Relaxed point defects in GaAl2SiZnN5 (P21)

Each is one defect in a periodic cell, named by the atoms that it adds and removes. Nearby atoms may have rearranged, and its site needn't be the most stable one. Unless it was free, the lattice is the bulk crystal's, which may come from another functional.

Hf in place of one Al atom (Al31Ga16HfN80Si16Zn16, charge -1), loosely relaxed in r2SCAN:
160
Lattice="6.2545 -10.0922 0.0348 6.2545 10.0922 0.0348 -1.4886 0 13.3495" pbc="T T T"
Ga 1.669 2.579 0.82
Al 4.661 -7.539 0.892
N 7.898 -5.557 0.87
Ga 1.555 -2.47 0.934
N 10.863 -0.668 0.92
N 1.547 -0.527 0.901
N 7.886 -0.54 0.913
Al 4.684 2.524 0.947
Ga 7.826 2.536 0.936
N 7.847 4.493 0.89
Al 4.671 7.569 0.94
N 4.627 -5.656 0.953
Al 4.667 -2.513 0.951
Ga 7.851 -2.495 0.952
N 4.633 -0.629 0.978
N 4.646 4.407 0.977
N 6.293 -8.031 1.602
Al 3.089 -5.039 1.841
Ga 6.266 -5.048 1.804
Ga 6.27 0 1.839
Ga 6.259 5.059 1.84
N 3.161 -3.151 1.863
N 9.432 -3.155 1.905
N 6.206 -3.084 1.85
Al 3.075 -0.003 1.861
Al 9.431 0.027 1.926
N 3.187 1.893 1.861
N 9.417 1.931 1.881
N 6.202 1.955 1.86
Al 3.111 5.063 1.851
N 6.193 6.999 1.874
Ga 6.068 -10.021 1.955
Hf 6.161 -7.858 3.649
N 6.364 -5.694 3.635
Al 3.113 -2.569 3.646
Al 3.142 2.503 3.634
N 2.935 4.392 3.639
Al 6.243 -2.551 3.659
Al 9.342 -2.554 3.678
N 0.304 -0.751 3.725
N 3.044 -0.679 3.656
N 6.374 -0.665 3.659
N 9.139 -0.69 3.687
Al 6.244 2.51 3.656
Al 9.289 2.496 3.675
N 6.386 4.394 3.66
N 9.187 4.397 3.666
Al 6.277 7.523 3.686
N 7.793 -3.318 4.402
Zn 10.923 0.015 4.361
N 1.708 1.644 4.441
N 7.76 1.725 4.402
N 7.829 6.757 4.424
Si 7.763 -5.06 4.487
Si 1.653 -0.102 4.529
Si 7.76 -0.02 4.497
Zn 4.664 5.035 4.539
Si 7.784 5.026 4.503
Zn 4.655 -5.089 4.555
N 4.66 -3.026 4.631
Zn 4.704 -0.006 4.55
N 4.676 2.053 4.62
N 4.651 7.08 4.611
N 4.432 -8.008 4.787
N 7.693 -5.548 6.185
N 1.502 -0.508 6.23
N 7.702 -0.491 6.197
N 7.706 4.54 6.198
Zn 1.6 -2.551 6.264
Si 4.746 -2.544 6.316
Zn 7.848 -2.534 6.28
Zn 1.607 2.509 6.277
Si 4.752 2.512 6.307
Zn 7.848 2.49 6.289
Si 4.746 7.575 6.293
Si 4.679 -7.557 6.407
N 4.882 -5.82 6.449
N 4.903 -0.803 6.41
N 11.161 -0.783 6.397
N 4.896 4.252 6.399
N 6.114 -8.356 7.011
N 6.134 -3.313 7.031
N 6.121 1.725 7.029
N 6.12 6.775 7.015
Si 6.278 -5.049 7.123
Si 0.024 -0.015 7.062
Si 6.28 -0.015 7.116
Zn 9.447 -0.009 7.134
Zn 3.171 5.044 7.118
Si 6.277 5.036 7.106
Zn 3.155 -5.048 7.153
N 3.32 -3.011 7.246
Zn 3.204 -0.007 7.169
N 3.328 2.039 7.229
N 9.572 -3.003 7.255
N 9.525 2.038 7.341
N 6.376 -5.513 8.813
N 0.108 -0.46 8.766
N 6.365 -0.467 8.808
N 6.368 4.583 8.801
Zn 6.35 -7.576 8.883
Si 3.24 -2.513 8.934
Zn 6.35 -2.523 8.885
Si 9.494 -2.507 8.947
Si 3.247 2.533 8.913
Zn 6.348 2.524 8.876
Zn 6.346 7.575 8.871
N 3.211 -5.808 9.042
N 3.224 -0.771 9.043
N 9.472 -0.763 9.039
Si 9.469 2.538 9.004
N 3.223 4.279 9.005
N 1.813 -3.147 9.743
Al 1.664 -0.009 9.746
N 1.829 1.889 9.717
Al 4.771 5.049 9.749
N 4.625 -8.2 9.769
Al 4.774 -5.047 9.76
Al 7.936 -5.047 9.771
N 4.63 -3.162 9.768
N 8.078 -3.153 9.765
Al 4.777 -0.001 9.768
Al 7.923 -0.005 9.768
Al 11.025 0.005 9.782
N 4.63 1.885 9.757
N 8.049 1.894 9.792
Al 7.917 5.05 9.782
N 4.628 6.934 9.753
Al 1.653 -2.504 11.538
N 1.585 -0.621 11.525
N 7.838 -0.626 11.527
Al 1.679 2.534 11.497
N 1.604 4.422 11.502
N 4.816 4.489 11.548
N 4.819 9.538 11.539
Ga 4.764 -7.551 11.589
N 4.822 -5.596 11.56
Ga 4.757 -2.497 11.586
Al 7.92 -2.506 11.558
N 4.816 -0.549 11.567
Ga 4.759 2.538 11.575
Al 7.894 2.543 11.564
N 7.836 4.433 11.551
Ga 4.753 7.591 11.578
N 0.153 1.895 12.344
Al 6.361 -5.011 12.449
N 6.38 -3.134 12.432
N 6.365 1.894 12.434
N 6.368 6.954 12.45
Ga 3.18 -5.023 12.458
N 3.153 -3.072 12.515
Al 0.075 0.015 12.459
Ga 3.177 0.01 12.478
Al 6.356 0.009 12.478
Ga 9.434 0.01 12.473
N 3.158 1.97 12.512
N 9.393 1.967 12.512
Ga 3.185 5.053 12.47
Al 6.337 5.072 12.47
N 3.156 6.996 12.508

Hf in place of one Al atom (Al31Ga16HfN80Si16Zn16, atomic moments summing to 0.6 μB), loosely relaxed in r2SCAN:
160
Lattice="6.2545 -10.0922 0.0348 6.2545 10.0922 0.0348 -1.4886 0 13.3495" pbc="T T T"
Ga 1.658 2.558 0.829
Al 4.672 -7.569 0.916
N 7.881 -5.581 0.882
Ga 1.589 -2.517 0.906
Al 4.675 -2.513 0.945
Ga 7.846 -2.503 0.939
N 1.62 -0.566 0.857
N 7.879 -0.549 0.902
Al 4.689 2.531 0.945
Ga 7.831 2.534 0.94
N 7.855 4.491 0.894
Al 4.675 7.579 0.95
N 4.641 -5.685 0.967
N 4.65 -0.632 0.973
N 10.898 -0.633 1.003
N 4.647 4.416 0.98
N 6.286 -8.133 1.664
Al 3.101 -5.051 1.847
Ga 6.26 -5.018 1.798
N 6.211 -3.073 1.847
Ga 0.005 0.009 1.775
Ga 6.27 0.006 1.838
Ga 6.262 5.068 1.839
N 3.176 -3.165 1.859
N 9.429 -3.144 1.904
Al 3.112 0.001 1.851
Al 9.377 0.02 1.901
N 3.191 1.893 1.864
N 9.426 1.911 1.901
N 6.208 1.959 1.861
Al 3.108 5.065 1.85
N 6.208 7.022 1.868
N 6.355 -5.633 3.634
Al 3.106 -2.565 3.634
N 2.984 -0.681 3.634
N 0.169 -0.599 3.64
Al 3.143 2.513 3.637
N 2.934 4.405 3.639
Hf 6.182 -7.729 3.689
Al 6.246 -2.546 3.659
Al 9.342 -2.532 3.676
N 6.385 -0.66 3.655
N 9.179 -0.644 3.68
Al 6.24 2.521 3.658
Al 9.288 2.499 3.687
N 6.38 4.408 3.658
N 9.182 4.404 3.676
Al 6.251 7.582 3.668
N 7.803 -3.298 4.406
N 1.702 1.665 4.439
N 7.757 1.739 4.406
N 7.799 6.797 4.403
Si 7.771 -5.04 4.491
Si 1.602 -0.059 4.494
Zn 4.687 -0.011 4.54
Si 7.764 -0.002 4.498
Zn 4.664 5.051 4.54
Si 7.77 5.051 4.497
Zn 4.634 -5.055 4.559
N 4.652 -3.008 4.622
Zn 10.887 -0.013 4.567
N 4.672 2.052 4.617
N 4.651 7.111 4.612
N 10.694 2.027 4.818
N 7.691 -5.541 6.181
N 1.459 -0.518 6.181
N 7.703 -0.488 6.192
N 7.701 4.557 6.189
Zn 1.593 -2.559 6.264
Si 4.741 -2.537 6.311
Zn 7.843 -2.53 6.288
Zn 1.606 2.515 6.284
Si 4.747 2.511 6.307
Zn 7.837 2.506 6.293
Si 4.738 7.561 6.31
Si 4.673 -7.573 6.41
N 4.882 -5.837 6.428
N 4.898 -0.798 6.401
N 11.148 -0.794 6.434
N 4.893 4.252 6.395
N 6.11 -8.363 7.014
N 6.123 -3.318 7.022
N 6.117 1.727 7.028
N 6.115 6.771 7.019
Zn 3.158 -5.055 7.149
Si 6.273 -5.055 7.118
Si 0.021 -0.018 7.076
Zn 3.178 -0.013 7.137
Si 6.277 -0.012 7.114
Zn 3.169 5.038 7.123
Si 6.273 5.033 7.11
N 3.315 -3.014 7.234
Zn 9.421 -0.009 7.17
N 3.321 2.033 7.228
N 9.564 -3.009 7.261
N 9.517 2.034 7.343
N 6.373 -5.518 8.808
N 0.113 -0.467 8.771
N 6.371 -0.471 8.806
N 6.368 4.577 8.802
Zn 6.349 -7.578 8.889
Si 3.239 -2.518 8.923
Zn 6.35 -2.528 8.88
Si 3.247 2.529 8.914
Zn 6.349 2.518 8.881
Zn 6.348 7.565 8.877
N 3.212 -5.814 9.037
Si 9.492 -2.515 8.955
N 3.223 -0.774 9.017
Si 9.467 2.533 9.007
N 3.221 4.273 9.006
N 9.472 -0.772 9.053
N 1.817 -3.155 9.736
Al 1.676 -0.012 9.738
N 1.828 1.885 9.719
N 4.624 -8.21 9.77
Al 4.772 -5.052 9.759
Al 7.933 -5.054 9.771
N 4.629 -3.167 9.76
N 8.075 -3.158 9.77
Al 4.775 -0.007 9.756
Al 7.924 -0.01 9.781
Al 11.025 -0.004 9.791
N 4.63 1.879 9.757
N 8.051 1.887 9.801
Al 4.771 5.041 9.75
Al 7.919 5.042 9.781
N 4.627 6.926 9.756
Al 1.665 -2.514 11.527
N 1.605 -0.63 11.512
Al 1.684 2.535 11.5
N 1.606 4.422 11.508
Ga 4.765 -7.559 11.586
N 4.821 -5.607 11.558
Ga 4.759 -2.509 11.579
Al 7.922 -2.513 11.56
N 4.82 -0.56 11.557
N 7.851 -0.629 11.55
Ga 4.76 2.535 11.574
Al 7.903 2.536 11.572
N 7.844 4.423 11.553
N 4.815 4.486 11.551
Ga 4.758 7.58 11.578
N 4.82 9.53 11.555
N 0.154 1.886 12.349
N 6.381 -3.146 12.431
Al 0.102 0.006 12.424
N 6.369 1.892 12.439
N 6.377 6.939 12.434
Ga 3.184 -5.037 12.464
Al 6.357 -5.025 12.453
N 3.158 -3.084 12.516
Ga 3.189 0.011 12.47
Al 6.351 0.009 12.469
Ga 9.44 0.009 12.498
N 3.161 1.967 12.514
N 9.401 1.96 12.531
Ga 3.189 5.057 12.473
Al 6.343 5.058 12.466
N 3.159 7.009 12.52

Hf in place of one Al atom (Al63Ga32HfN160Si32Zn32, charge +1), relaxed in r2SCAN:
320
Lattice="12.5089 -10.0922 0.0696 -12.5089 -10.0922 -0.0696 1.4886 -10.0922 -13.3495" pbc="T T T"
N -9.392 -20.751 -12.566
Al -0.121 -27.744 -12.479
Ga 3.116 -27.737 -12.497
N -3.156 -25.789 -12.523
N 3.103 -25.788 -12.49
Al -6.341 -22.701 -12.469
Ga -3.183 -22.694 -12.475
N -3.152 -20.742 -12.519
N 3.099 -20.735 -12.487
N 9.349 -20.74 -12.453
Al -6.334 -17.652 -12.472
Ga -3.181 -17.648 -12.472
N -3.156 -15.695 -12.52
N 3.097 -15.69 -12.487
N -0.121 -25.865 -12.403
Al -0.096 -22.689 -12.433
Ga 3.078 -22.682 -12.445
Al 6.164 -22.695 -12.398
Ga 9.321 -22.696 -12.407
N -6.368 -20.815 -12.439
N -0.12 -20.81 -12.4
N 6.13 -20.811 -12.369
Al 6.157 -17.651 -12.401
Al -0.09 -17.648 -12.427
Ga 3.067 -17.646 -12.44
Ga 9.311 -17.649 -12.413
N -6.376 -15.769 -12.436
N -0.119 -15.761 -12.399
N 6.134 -15.768 -12.371
Al -0.097 -12.614 -12.435
Ga 3.081 -12.619 -12.447
N -0.129 -10.725 -12.408
N 1.452 -28.344 -11.635
Ga 1.5 -25.18 -11.591
N -4.812 -23.266 -11.556
Al -7.903 -20.183 -11.567
Ga -4.749 -20.171 -11.58
N -4.811 -18.22 -11.554
Ga -4.753 -15.123 -11.581
Ga 1.509 -10.134 -11.592
Al -1.668 -25.217 -11.533
Al 4.599 -25.209 -11.499
N -1.594 -23.333 -11.516
N 1.444 -23.251 -11.526
N 4.658 -23.327 -11.48
N 7.693 -23.266 -11.487
Al -1.66 -20.169 -11.528
Ga 1.499 -20.165 -11.545
Al 4.591 -20.165 -11.496
Ga 7.747 -20.171 -11.512
Al 10.837 -20.179 -11.462
N -7.847 -18.287 -11.55
N -1.595 -18.281 -11.514
N 4.655 -18.278 -11.481
N 1.441 -18.216 -11.519
N 7.689 -18.22 -11.489
Al -1.664 -15.128 -11.529
Ga 1.499 -15.118 -11.543
Al 4.593 -15.133 -11.498
Ga 7.75 -15.123 -11.512
N -1.599 -13.239 -11.517
N 1.442 -13.154 -11.516
N 4.663 -13.245 -11.486
N 10.915 -18.284 -11.441
Al -4.769 -22.71 -9.753
N -4.618 -20.825 -9.76
Hf -11.047 -17.718 -9.75
Al -7.849 -17.655 -9.778
Al -4.746 -17.662 -9.754
N -8.07 -15.766 -9.772
N -4.624 -15.776 -9.76
Al -4.774 -12.62 -9.754
N 1.629 -25.787 -9.729
Al -1.675 -22.708 -9.743
Al 1.485 -22.702 -9.717
Al 4.591 -22.694 -9.708
N -1.813 -20.814 -9.737
N 1.626 -20.82 -9.724
N 4.435 -20.805 -9.706
N 7.866 -20.828 -9.691
Al -1.666 -17.664 -9.739
Al 1.481 -17.657 -9.718
Al 4.571 -17.663 -9.705
Al 7.705 -17.66 -9.687
Al 10.747 -17.668 -9.67
N -1.816 -15.764 -9.736
N 1.624 -15.768 -9.723
N 4.432 -15.763 -9.703
N 7.875 -15.776 -9.69
N 10.681 -15.772 -9.67
Al -1.683 -12.627 -9.743
Al 1.482 -12.599 -9.714
Al 4.593 -12.644 -9.71
N -1.839 -10.726 -9.742
N 1.631 -10.667 -9.715
N 4.459 -10.747 -9.708
N -3.217 -23.476 -9.014
N 3.049 -23.451 -8.971
N -9.334 -18.471 -8.985
N -3.206 -18.43 -9.012
N 3.03 -18.424 -8.979
N -3.222 -13.383 -9.012
N 3.032 -13.371 -8.98
Si 3.048 -25.179 -8.874
Zn -6.326 -20.188 -8.874
Si -3.229 -20.174 -8.919
Si 3.016 -20.168 -8.886
N 9.237 -18.436 -8.939
Zn -6.332 -15.128 -8.873
Si -3.235 -15.126 -8.919
Si 3.014 -15.122 -8.885
Si 3.073 -10.128 -8.859
Zn -0.139 -25.204 -8.821
N -0.115 -23.169 -8.769
Zn -0.093 -20.177 -8.842
Zn 6.152 -20.179 -8.804
Si 9.247 -20.18 -8.849
N -6.331 -18.127 -8.8
N -0.112 -18.121 -8.768
Zn -0.094 -15.131 -8.841
Zn 6.155 -15.14 -8.803
Si 9.261 -15.126 -8.848
N -6.37 -13.078 -8.803
N -0.116 -13.062 -8.769
Zn -0.147 -10.149 -8.815
N 6.123 -18.122 -8.731
N 6.144 -13.084 -8.733
N -0.281 -8.08 -8.683
N -9.572 -15.62 -7.27
N -3.309 -20.666 -7.228
N 2.942 -20.659 -7.194
N -3.313 -15.619 -7.228
N 2.941 -15.613 -7.194
N 9.194 -15.622 -7.158
N -3.319 -10.574 -7.227
N 2.947 -10.589 -7.177
Si -0.025 -22.708 -7.071
Zn 3.084 -22.695 -7.081
Si -6.263 -17.666 -7.105
Zn -3.168 -17.665 -7.129
Si -0.023 -17.664 -7.075
Zn 3.081 -17.661 -7.094
Zn 9.312 -17.668 -7.05
Si -6.279 -12.618 -7.108
Zn -3.176 -12.62 -7.126
Si -0.029 -12.625 -7.066
Zn 3.086 -12.641 -7.082
Zn 9.336 -12.618 -7.059
N 0.134 -20.972 -6.984
Si 6.223 -17.665 -7.037
N -6.12 -15.926 -7.018
N 0.132 -15.923 -6.983
Si 6.234 -12.622 -7.039
N -6.125 -10.88 -7.017
N 0.127 -10.884 -6.969
Si -0.087 -7.58 -7.01
Zn 3.105 -7.561 -7.03
N 0.124 -5.845 -6.984
N 6.387 -15.926 -6.946
N 6.392 -10.882 -6.949
N 1.357 -23.5 -6.369
N -4.89 -18.451 -6.394
N 1.357 -18.447 -6.365
N -4.899 -13.403 -6.399
N 1.353 -13.404 -6.362
N 1.345 -8.358 -6.389
Si -4.734 -20.191 -6.306
Zn -1.591 -20.185 -6.253
Si 1.515 -20.185 -6.274
N 7.6 -18.452 -6.323
Si -11.002 -15.143 -6.34
Zn -7.839 -15.137 -6.281
Si -4.738 -15.141 -6.307
Zn -1.595 -15.145 -6.251
Si 1.513 -15.144 -6.271
N 7.614 -13.404 -6.328
Si -4.746 -10.099 -6.302
Si 1.512 -10.105 -6.269
Zn 4.661 -20.184 -6.217
N -1.45 -18.14 -6.157
Zn 4.663 -15.144 -6.216
Si 7.767 -15.143 -6.234
Zn 10.901 -15.138 -6.168
N -7.707 -13.097 -6.189
N -1.456 -13.097 -6.151
Zn -1.611 -10.107 -6.236
Zn 4.676 -10.104 -6.206
N 4.798 -18.14 -6.119
N 4.808 -13.098 -6.118
N 11.057 -13.097 -6.085
N -1.492 -8.057 -6.107
N 4.816 -8.056 -6.113
N 1.608 -20.65 -4.581
N -4.648 -15.603 -4.615
N 1.607 -15.603 -4.578
N -4.648 -10.558 -4.61
N 1.604 -10.55 -4.578
N 1.604 -5.516 -4.583
Zn 1.587 -22.707 -4.505
Zn -4.667 -17.66 -4.54
Si -1.527 -17.652 -4.466
Zn 1.588 -17.662 -4.508
Zn 7.836 -17.662 -4.464
N 7.861 -15.604 -4.541
Si -7.779 -12.607 -4.497
Zn -4.668 -12.615 -4.539
Si -1.529 -12.607 -4.457
Zn 1.585 -12.616 -4.501
Zn 7.841 -12.617 -4.469
N 7.861 -10.56 -4.544
Zn 1.581 -7.574 -4.497
N -1.544 -20.954 -4.369
Si 4.729 -17.652 -4.429
N -7.799 -15.909 -4.404
N -1.545 -15.908 -4.366
Si 4.731 -12.607 -4.426
Si 10.983 -12.606 -4.391
N -7.797 -10.863 -4.405
N -1.548 -10.862 -4.359
Si -1.544 -7.557 -4.427
Si 4.734 -7.561 -4.42
N -1.55 -5.813 -4.358
N 4.71 -15.907 -4.333
N 4.711 -10.862 -4.329
N -2.946 -18.295 -3.653
Al -6.245 -15.141 -3.665
N -6.389 -13.256 -3.66
N -9.199 -13.25 -3.684
Al -6.247 -10.096 -3.664
Al 0.009 -20.189 -3.635
Al 3.167 -20.192 -3.613
N -0.135 -18.302 -3.631
N 3.311 -18.294 -3.617
N 6.117 -18.302 -3.589
Al -3.092 -15.143 -3.644
Al 0.008 -15.141 -3.633
Al 3.165 -15.143 -3.61
Al 6.262 -15.142 -3.594
Al 9.413 -15.142 -3.565
N -0.136 -13.254 -3.624
N 6.12 -13.256 -3.589
N 12.376 -13.255 -3.557
N -2.946 -13.247 -3.642
N 3.309 -13.245 -3.612
N 9.565 -13.246 -3.575
Al -3.095 -10.099 -3.632
Al 0.004 -10.096 -3.623
Al 3.166 -10.1 -3.605
Al 6.266 -10.097 -3.593
Al 9.418 -10.101 -3.577
N -2.957 -8.2 -3.622
N -0.138 -8.208 -3.619
N 3.309 -8.201 -3.615
N 6.122 -8.21 -3.588
Al 3.165 -5.054 -3.608
Al 0.006 -5.049 -3.626
Al -3.111 -17.651 -1.871
N -3.169 -15.763 -1.869
N -6.203 -15.698 -1.863
Al -9.352 -12.608 -1.894
Al -3.102 -12.604 -1.852
N -9.415 -10.72 -1.907
N -6.201 -10.652 -1.861
N -3.166 -10.717 -1.86
N -3.168 -5.668 -1.861
N 0.052 -20.744 -1.829
Ga -0.009 -17.649 -1.816
Al 3.165 -17.65 -1.836
N 3.09 -15.762 -1.834
N 0.051 -15.698 -1.827
N 6.306 -15.697 -1.791
Ga -6.26 -12.602 -1.839
Ga -0.008 -12.599 -1.803
Al 3.155 -12.603 -1.821
Ga 6.247 -12.601 -1.769
Al 9.407 -12.606 -1.786
N 3.087 -10.715 -1.832
N 6.305 -10.652 -1.792
N 9.339 -10.718 -1.801
N 0.05 -10.65 -1.824
Ga -6.259 -7.555 -1.839
Al -3.106 -7.556 -1.839
Ga -0.007 -7.553 -1.796
Al 3.153 -7.558 -1.82
Ga 6.244 -7.555 -1.769
N 3.088 -5.67 -1.834
N 0.051 -5.604 -1.826
Ga -0.007 -2.512 -1.805
N 1.622 -18.296 -0.973
Al -4.673 -15.128 -0.955
N -4.642 -13.246 -0.98
Al -10.918 -10.09 -1.002
N -4.645 -8.2 -0.974
Al -4.673 -5.035 -0.95
N 1.615 -3.154 -0.951
N -1.618 -18.223 -0.889
Ga -1.583 -15.123 -0.922
Al 1.586 -15.124 -0.929
Ga 4.678 -15.125 -0.877
N -7.861 -13.173 -0.899
N -1.607 -13.173 -0.861
N 1.613 -13.243 -0.947
N 7.867 -13.244 -0.912
Ga -7.829 -10.082 -0.948
Al -4.671 -10.083 -0.949
Ga -1.58 -10.077 -0.906
Al 1.583 -10.079 -0.918
Ga 4.675 -10.08 -0.876
Al 7.835 -10.084 -0.885
Ga 10.925 -10.085 -0.855
N 1.613 -8.196 -0.947
N 7.865 -8.2 -0.914
N -7.862 -8.127 -0.899
N -1.607 -8.123 -0.857
Ga -1.579 -5.035 -0.908
Al 1.583 -5.038 -0.92
Ga 4.676 -5.034 -0.877
N -1.607 -3.08 -0.864
N 4.646 -13.172 -0.828
N 4.645 -8.127 -0.83

Hf in place of one Al atom (Al31Ga16HfN80Si16Zn16, charge +1), relaxed in HSE06:
160
Lattice="6.2545 -10.0922 0.0348 6.2545 10.0922 0.0348 -1.4886 0 13.3495" pbc="T T T"
N 1.621 -0.565 0.849
Al 4.645 -7.557 0.903
N 7.862 -5.605 0.889
Ga 1.592 -2.52 0.9
Al 4.674 -2.506 0.946
Ga 7.841 -2.497 0.936
N 7.861 -0.55 0.893
Ga 1.625 2.542 0.85
Al 4.68 2.536 0.944
Ga 7.825 2.541 0.939
N 7.857 4.492 0.894
Al 4.668 7.576 0.947
N 4.649 -5.677 0.974
N 4.65 -0.622 0.971
N 10.895 -0.627 1.005
N 4.648 4.424 0.976
N 6.219 -8.158 1.747
Al 3.099 -5.037 1.843
Ga 6.264 -4.997 1.789
Ga 0.018 -0.039 1.755
Al 3.111 0.005 1.845
Ga 6.264 0.015 1.833
Al 3.105 5.063 1.843
Ga 6.263 5.072 1.835
N 3.172 -3.152 1.859
N 6.212 -3.071 1.852
N 9.418 -3.144 1.898
Al 9.352 0.011 1.881
N 3.166 1.903 1.865
N 9.425 1.908 1.905
N 6.206 1.964 1.859
N 6.21 7.028 1.861
N 6.397 -5.608 3.645
Al 3.1 -2.543 3.632
N 2.961 -0.651 3.634
N 0.142 -0.577 3.623
N 6.388 -0.643 3.646
Al 3.161 2.532 3.635
N 2.943 4.423 3.641
N 6.39 4.416 3.648
Hf 6.227 -7.628 3.694
Al 6.25 -2.526 3.66
Al 9.348 -2.517 3.667
N 9.185 -0.624 3.671
Al 6.241 2.528 3.657
Al 9.269 2.522 3.676
N 9.189 4.42 3.676
Al 6.249 7.586 3.664
N 7.813 -3.271 4.406
N 1.677 1.712 4.423
N 7.762 1.746 4.403
N 7.799 6.81 4.396
Si 7.807 -4.998 4.507
Si 1.576 -0.035 4.482
Zn 4.683 -0.004 4.543
Si 7.763 0.005 4.495
Zn 4.681 5.06 4.544
Si 7.769 5.065 4.495
Zn 4.631 -5.023 4.564
N 4.652 -2.987 4.617
Zn 10.88 -0.054 4.602
N 4.672 2.063 4.621
N 4.651 7.126 4.613
N 4.496 -8.072 4.697
N 7.699 -5.53 6.177
N 1.454 -0.495 6.161
N 7.701 -0.479 6.185
N 7.703 4.568 6.182
Zn 1.595 -2.548 6.262
Si 4.742 -2.531 6.314
Zn 7.846 -2.521 6.298
Zn 1.619 2.525 6.314
Si 4.751 2.517 6.315
Zn 7.833 2.514 6.291
Si 4.739 7.558 6.318
Si 4.686 -7.583 6.372
N 4.895 -5.851 6.4
N 4.902 -0.795 6.4
N 11.15 -0.797 6.449
N 4.9 4.256 6.398
N 6.111 -8.364 6.99
N 6.12 -3.32 7.013
N 6.119 1.73 7.025
N 6.118 6.775 7.017
Zn 3.163 -5.053 7.148
Si 6.273 -5.054 7.109
Si 0.024 -0.015 7.074
Zn 3.184 -0.014 7.144
Si 6.278 -0.007 7.111
Zn 3.179 5.04 7.141
Si 6.278 5.039 7.109
N 3.32 -3.007 7.235
Zn 9.415 -0.015 7.182
N 3.329 2.037 7.239
N 9.568 -3.006 7.269
N 9.535 2.037 7.309
N 6.372 -5.515 8.796
N 0.118 -0.458 8.766
N 6.373 -0.466 8.8
N 6.372 4.583 8.8
Zn 6.345 -7.578 8.882
Si 3.244 -2.518 8.927
Zn 6.348 -2.528 8.88
Si 3.248 2.529 8.929
Zn 6.346 2.521 8.884
Zn 6.348 7.566 8.881
N 3.217 -5.818 9.029
Si 9.495 -2.518 8.962
N 3.225 -0.775 9.021
Si 9.478 2.531 8.987
N 3.221 4.272 9.018
N 9.473 -0.776 9.06
N 1.822 -3.153 9.738
Al 1.68 -0.01 9.74
N 1.824 1.89 9.729
N 4.625 -8.21 9.765
Al 4.773 -5.051 9.756
Al 7.93 -5.054 9.774
N 4.63 -3.165 9.767
N 8.076 -3.158 9.773
Al 4.777 -0.005 9.756
Al 7.926 -0.01 9.781
Al 11.026 -0.006 9.79
N 4.629 1.882 9.771
N 8.064 1.889 9.788
Al 4.774 5.043 9.755
Al 7.925 5.043 9.78
N 4.628 6.93 9.766
Al 1.67 -2.517 11.528
N 1.608 -0.628 11.512
Al 1.676 2.53 11.515
N 1.605 4.419 11.513
Ga 4.758 -7.556 11.574
N 4.817 -5.609 11.559
Ga 4.76 -2.507 11.58
Al 7.922 -2.519 11.564
N 4.817 -0.561 11.557
N 7.853 -0.63 11.552
Ga 4.758 2.538 11.582
Al 7.908 2.532 11.564
N 7.854 4.421 11.554
N 4.815 4.485 11.556
Ga 4.758 7.58 11.58
N 4.816 9.529 11.558
N 6.376 -3.149 12.441
Al 0.103 0.004 12.414
N 0.129 1.891 12.379
N 6.371 1.898 12.446
N 6.377 6.942 12.437
Ga 3.184 -5.031 12.46
Al 6.355 -5.032 12.452
N 3.165 -3.085 12.521
Ga 3.189 0.012 12.466
Al 6.349 0.011 12.461
Ga 9.436 0.006 12.492
N 3.161 1.964 12.519
N 9.409 1.957 12.533
Ga 3.188 5.057 12.466
Al 6.348 5.057 12.46
N 3.163 7.007 12.521
